Relaxed surfaces of CdONa7F23Mg8 (Pm)

Miller indices refer to the conventional cell with roughly a = 7.6 Å, b = 7.6 Å, c = 7.6 Å, beta = 91.9°. A slab's termination, or an adsorbate's site, needn't be the most stable one. Unless it was free, the lattice is the bulk crystal's, which may come from another functional.

A (010) slab (2 Cd, 46 F, 16 Mg, 14 Na and 2 O atoms), relaxed in r2SCAN+rVV10 with the first 30 atoms held:
80
Lattice="7.6204 0 0 -0.2426 7.6311 0 0 0 28.5792" pbc="T T F"
F 3.754 2.297 11.317
F 1.408 3.832 11.351
Mg 1.822 1.891 11.611
Mg 5.534 5.696 11.65
Mg 5.627 1.92 11.679
Mg 1.745 5.724 11.661
F 7.509 1.537 12.077
F 5.973 3.826 12.056
F 3.644 5.374 12.053
F 2.028 7.618 12.063
F 5.135 1.619 13.552
F 2.045 2.331 13.552
Na 0.076 3.541 13.552
Na 3.878 3.631 13.552
F 1.222 5.493 13.552
F 5.783 6.24 13.552
Na 3.702 7.352 13.552
Na 0.061 7.504 13.552
F 7.509 1.537 15.027
F 5.973 3.826 15.048
F 2.028 7.618 15.041
F 3.644 5.374 15.051
Mg 5.627 1.92 15.425
Mg 1.745 5.724 15.443
Mg 1.822 1.891 15.493
Mg 5.534 5.696 15.454
F 3.754 2.297 15.787
F 1.408 3.832 15.753
F -0.18 6.102 15.872
F 5.183 7.613 15.918
F 7.497 1.649 7.34
F 1.862 7.621 7.312
F 5.896 3.859 7.449
F 3.665 5.529 7.445
Mg 5.681 2 7.84
Mg 1.806 5.793 7.849
Mg 1.757 1.839 7.853
Mg 5.487 5.658 7.947
F 3.758 2.094 8.009
F 1.587 3.841 7.979
F -0.168 5.961 8.233
F 5.351 7.624 8.255
Na 3.39 3.825 9.64
Na -0.098 3.908 9.632
Cd 7.499 0.194 9.677
Na 3.605 0.307 9.69
O 1.524 1.462 9.728
F 6.05 2.194 9.748
F 2.202 5.939 9.749
F 5.276 5.166 9.786
F -0.179 6.115 11.206
F 5.182 7.616 11.157
Cd 7.467 0.228 17.35
Na 3.57 0.295 17.352
O 1.533 1.431 17.362
F 6.056 2.163 17.363
Na 3.39 3.906 17.357
Na 7.422 3.952 17.356
F 5.326 5.198 17.357
F 2.202 5.922 17.364
F 5.144 7.62 18.808
F 3.749 2.309 18.932
F -0.169 6.128 18.851
F 1.4 3.826 18.966
Mg 1.814 1.868 19.236
Mg 5.633 1.926 19.316
Mg 1.761 5.724 19.297
Mg 5.538 5.696 19.268
F 6.027 3.832 19.634
F 7.502 1.486 19.694
F 3.65 5.323 19.65
F 2.078 7.616 19.689
Na 3.772 3.5 20.995
Na 0.18 3.621 21.008
Na 3.862 7.454 21.033
F 5.735 6.229 21.125
Na 0.005 7.371 21.064
F 5.162 1.742 21.186
F 1.956 2.28 21.167
F 1.283 5.53 21.179

A (010) slab (2 Cd, 46 F, 16 Mg, 14 Na and 2 O atoms), relaxed in r2SCAN+rVV10 with the first 28 atoms held:
80
Lattice="7.6204 0 0 -0.2426 7.6311 0 0 0 28.6119" pbc="T T F"
F 7.509 1.537 12.694
F 5.973 3.826 12.715
F 3.644 5.374 12.718
F 2.028 7.618 12.708
Mg 5.627 1.92 13.091
Mg 1.745 5.724 13.109
Mg 5.534 5.696 13.121
Mg 1.822 1.891 13.16
F 1.408 3.832 13.419
F 3.754 2.297 13.453
F -0.18 6.102 13.539
F 5.183 7.613 13.585
Cd 7.476 0.224 15.027
Na 3.572 0.295 15.027
O 1.533 1.437 15.027
F 6.058 2.168 15.027
Na 3.392 3.9 15.027
Na 7.429 3.946 15.027
F 5.32 5.189 15.027
F 2.204 5.924 15.027
F -0.18 6.102 16.516
F 5.183 7.613 16.47
F 3.754 2.297 16.601
F 1.408 3.832 16.635
Mg 1.822 1.891 16.894
Mg 1.745 5.724 16.945
Mg 5.534 5.696 16.934
Mg 5.627 1.92 16.963
O 1.584 1.651 7.335
F 6.008 1.898 7.409
F 5.429 5.1 7.428
F 2.133 5.91 7.43
Na 3.443 0.271 7.497
Na 7.328 3.714 7.488
Na 3.433 4.044 7.498
Cd 0.049 0.336 7.558
F 7.413 6.205 8.92
F 5.031 7.557 8.937
F 3.744 2.363 8.991
F 1.305 3.856 9.082
Mg 5.59 1.862 9.34
Mg 1.838 1.965 9.283
Mg 1.721 5.734 9.315
Mg 5.521 5.657 9.283
F 2.265 0.025 9.669
F 7.508 1.503 9.725
F 5.993 3.775 9.715
F 3.617 5.314 9.707
F 5.128 1.602 11.225
F 2.043 2.344 11.223
Na 0.072 3.567 11.226
Na 3.903 3.627 11.236
F 1.222 5.53 11.217
F 5.78 6.191 11.212
Na 3.702 7.322 11.181
Na 0.034 7.495 11.232
F 7.513 1.539 17.409
F 5.975 3.825 17.359
F 3.643 5.37 17.355
F 2.025 7.62 17.401
F 5.149 1.619 18.832
F 2.072 2.341 18.834
F 1.233 5.469 18.835
F 5.794 6.222 18.804
Na 0.016 3.544 18.92
Na 3.9 3.684 18.912
Na 3.651 7.377 18.989
Na 0.026 7.54 18.974
F 5.799 3.804 20.43
F 3.624 5.489 20.447
F 7.555 1.682 20.498
F 1.869 7.617 20.516
Mg 5.603 1.833 20.699
Mg 1.903 1.94 20.716
Mg 1.669 5.643 20.71
Mg 5.591 5.75 20.673
F 1.525 3.783 21.133
F -0.185 5.961 21.14
F 5.198 7.592 21.104
F 3.757 2.156 21.152

A (001) slab (2 Cd, 46 F, 16 Mg, 14 Na and 2 O atoms), relaxed in r2SCAN+rVV10 with the first 31 atoms held:
80
Lattice="7.6173 0 0 0 7.635 0 0 0 28.6974" pbc="T T F"
Na 3.809 0.646 11.481
Na 3.809 4.371 11.539
F 3.809 6.422 12.731
F 1.443 0.432 12.969
F 6.175 0.432 12.969
F 0 2.86 13.03
Mg 1.936 6.136 13.233
Mg 5.681 6.136 13.233
Mg 1.906 2.36 13.259
Mg 5.711 2.36 13.259
F 3.809 1.824 13.525
F 2.313 4.242 13.639
F 5.305 4.242 13.639
F 0 5.903 13.671
Cd 0 0.255 15.027
Na 0 4.169 15.098
F 2.333 6.58 15.102
F 5.284 6.58 15.102
F 1.488 2.014 15.178
F 6.129 2.014 15.178
Na 3.809 4.582 15.353
Na 3.809 0.62 15.463
F 3.809 2.667 16.56
F 1.608 4.334 16.693
F 6.009 4.334 16.693
O 0 6.732 16.742
Mg 1.867 6.287 17.046
Mg 5.75 6.287 17.046
Mg 1.918 2.454 17.089
Mg 5.699 2.454 17.089
F 3.809 5.854 17.282
F 1.578 1.783 7.494
F 6.039 1.783 7.494
F 2.267 6.247 7.481
F 5.351 6.247 7.481
Na 0 4.643 7.649
Cd 0 0.35 7.835
Na 3.809 0.324 7.759
Na 3.809 4.537 7.755
F 3.809 2.511 8.855
F 1.605 4.123 9.077
F 6.012 4.123 9.077
O 0 6.424 9.137
Mg 1.948 2.254 9.408
Mg 5.669 2.254 9.408
Mg 1.902 6.074 9.439
Mg 5.716 6.074 9.439
F 3.809 5.641 9.706
F 2.326 0.357 9.761
F 5.292 0.357 9.761
F 0 1.96 9.825
Na 0 4.081 11.11
Na 0 0.049 11.215
F 2.289 2.622 11.323
F 5.329 2.622 11.323
F 1.57 5.727 11.36
F 6.047 5.727 11.36
F 2.339 0.567 17.413
F 5.279 0.567 17.413
F 0 2.25 17.53
Na 0 4.267 18.796
Na 0 0.335 18.856
F 2.29 2.905 18.938
F 5.327 2.905 18.938
F 1.579 5.939 18.975
F 6.039 5.939 18.975
Na 3.809 0.731 19.232
Na 3.809 4.607 19.256
F 1.73 0.629 20.532
F 5.887 0.629 20.532
F 0 2.768 20.659
F 3.809 6.521 20.651
Mg 1.932 2.576 20.805
Mg 5.686 2.576 20.805
Mg 1.843 6.314 20.849
Mg 5.774 6.314 20.849
F 3.809 2.217 21.17
F 2.142 4.447 21.231
F 5.475 4.447 21.231
F 0 6.312 21.366

A (100) slab (2 Cd, 46 F, 16 Mg, 14 Na and 2 O atoms), relaxed in r2SCAN+rVV10 with the first 30 atoms held:
80
Lattice="7.6173 0 0 0 7.6204 0 0 0 28.8722" pbc="T T F"
Cd 0 7.233 11.725
Na 0 3.329 11.795
O 0 1.291 12.937
F 2.333 7.267 13.037
F 5.284 7.267 13.037
F 3.809 4.893 13.119
Mg 1.867 1.58 13.392
Mg 5.75 1.58 13.392
Mg 1.936 5.385 13.421
Mg 5.681 5.385 13.421
F 0 5.815 13.668
F 3.809 1.802 13.831
F 1.574 3.511 13.797
F 6.043 3.511 13.797
Na 3.809 7.454 15.041
Na 3.809 3.636 15.131
F 1.608 1.166 15.332
F 6.009 1.166 15.332
F 2.313 5.731 15.327
F 5.305 5.731 15.327
Na 0 3.149 15.4
Na 0 7.186 15.447
F 0 5.078 16.689
F 2.309 3.401 16.875
F 5.308 3.401 16.875
F 3.809 0.979 16.994
Mg 1.918 1.502 17.224
Mg 5.699 1.502 17.224
Mg 1.906 5.291 17.196
Mg 5.711 5.291 17.196
Na 3.809 7.569 7.573
F 1.565 1.454 7.662
F 6.052 1.454 7.662
Na 3.809 4.274 7.705
F 2.286 5.932 7.668
F 5.331 5.932 7.668
Na 0 3.212 7.88
Na 0 7.392 7.889
F 0 5.255 8.996
F 2.283 3.629 9.209
F 5.334 3.629 9.209
F 3.809 1.208 9.348
Mg 1.881 5.525 9.547
Mg 5.737 5.525 9.547
Mg 1.915 1.719 9.568
Mg 5.702 1.719 9.568
F 0 2.171 9.834
F 1.466 7.421 9.925
F 6.151 7.421 9.925
F 3.809 5.757 10.036
Na 3.809 3.679 11.27
Na 3.809 0.049 11.4
F 2.323 2.005 11.46
F 5.294 2.005 11.46
F 1.444 5.183 11.457
F 6.173 5.183 11.457
F 0 1.974 17.421
F 1.456 7.202 17.604
F 6.161 7.202 17.604
F 3.809 5.564 17.716
Na 3.809 3.486 18.95
F 2.324 1.774 19.105
F 5.293 1.774 19.105
F 1.464 4.903 19.066
F 6.153 4.903 19.066
Na 3.809 7.41 19.139
Na 0 3.124 19.513
Cd 0 7.101 19.455
O 0 1.15 20.699
F 3.809 4.897 20.745
F 2.174 7.039 20.694
F 5.443 7.039 20.694
Mg 1.916 1.42 21.011
Mg 5.701 1.42 21.011
Mg 1.907 5.131 20.954
Mg 5.71 5.131 20.954
F 0 5.519 21.259
F 1.679 3.308 21.382
F 5.938 3.308 21.382
F 3.809 1.424 21.473

A (10-1) slab (2 Cd, 46 F, 16 Mg, 14 Na and 2 O atoms), relaxed in r2SCAN+rVV10 with the first 32 atoms held:
80
Lattice="7.6173 0 0 0 10.6145 0 0 0 25.2501" pbc="T T F"
Na 3.809 2.599 10.924
Na 3.809 7.859 10.967
F 0 0.472 11.148
F 0 5.79 11.051
Mg 1.918 5.328 11.242
Mg 5.699 5.328 11.242
Mg 1.936 10.61 11.286
Mg 5.681 10.61 11.286
Na 0 2.704 11.399
F 3.809 10.051 11.43
F 3.809 4.799 11.458
Na 0 8.012 11.633
F 2.313 1.606 12.362
F 5.305 1.606 12.362
F 2.319 6.887 12.355
F 5.298 6.887 12.355
F 1.488 4.262 12.889
F 6.129 4.262 12.889
F 1.574 9.578 12.894
F 6.043 9.578 12.894
Na 3.809 0.009 13.732
Na 3.809 5.438 13.69
F 0 2.132 13.778
O 0 7.417 13.893
Mg 1.906 2.645 13.977
Mg 5.711 2.645 13.977
Mg 1.867 7.944 14.001
Mg 5.75 7.944 14.001
F 3.809 8.415 14.147
F 3.809 3.209 14.176
Cd 0 5.379 14.256
Na 0 10.479 14.268
F 1.844 4.4 7.615
F 5.773 4.4 7.615
F 1.67 9.615 7.621
F 5.947 9.615 7.621
O 0 2.147 8.283
Na 3.809 5.103 8.274
F 0 7.422 8.294
Na 3.809 10.544 8.268
F 3.809 2.695 8.399
Mg 1.811 2.732 8.538
Mg 5.806 2.732 8.538
Na 0 5.177 8.496
F 3.809 8.237 8.517
Cd 0 0.107 8.576
Mg 1.835 7.998 8.626
Mg 5.783 7.998 8.626
F 2.266 0.998 9.609
F 5.351 0.998 9.609
F 2.294 6.378 9.598
F 5.323 6.378 9.598
F 1.52 8.984 10.235
F 6.097 8.984 10.235
F 1.695 3.659 10.251
F 5.922 3.659 10.251
F 2.263 1.041 15.017
F 5.354 1.041 15.017
F 2.306 6.281 15.045
F 5.312 6.281 15.045
F 1.496 3.756 15.591
F 6.122 3.756 15.591
F 1.667 9.033 15.713
F 5.95 9.033 15.713
Na 3.809 2.531 16.625
Na 3.809 7.97 16.627
Mg 1.965 0.1 16.668
Mg 5.652 0.1 16.668
F 0 0.195 16.669
Mg 2.002 5.366 16.701
Mg 5.615 5.366 16.701
F 0 5.449 16.771
Na 0 7.801 16.837
Na 0 2.521 16.99
F 3.809 4.717 17.011
F 3.809 10.212 17.019
F 1.995 1.733 17.624
F 5.622 1.733 17.624
F 2.043 6.979 17.644
F 5.574 6.979 17.644
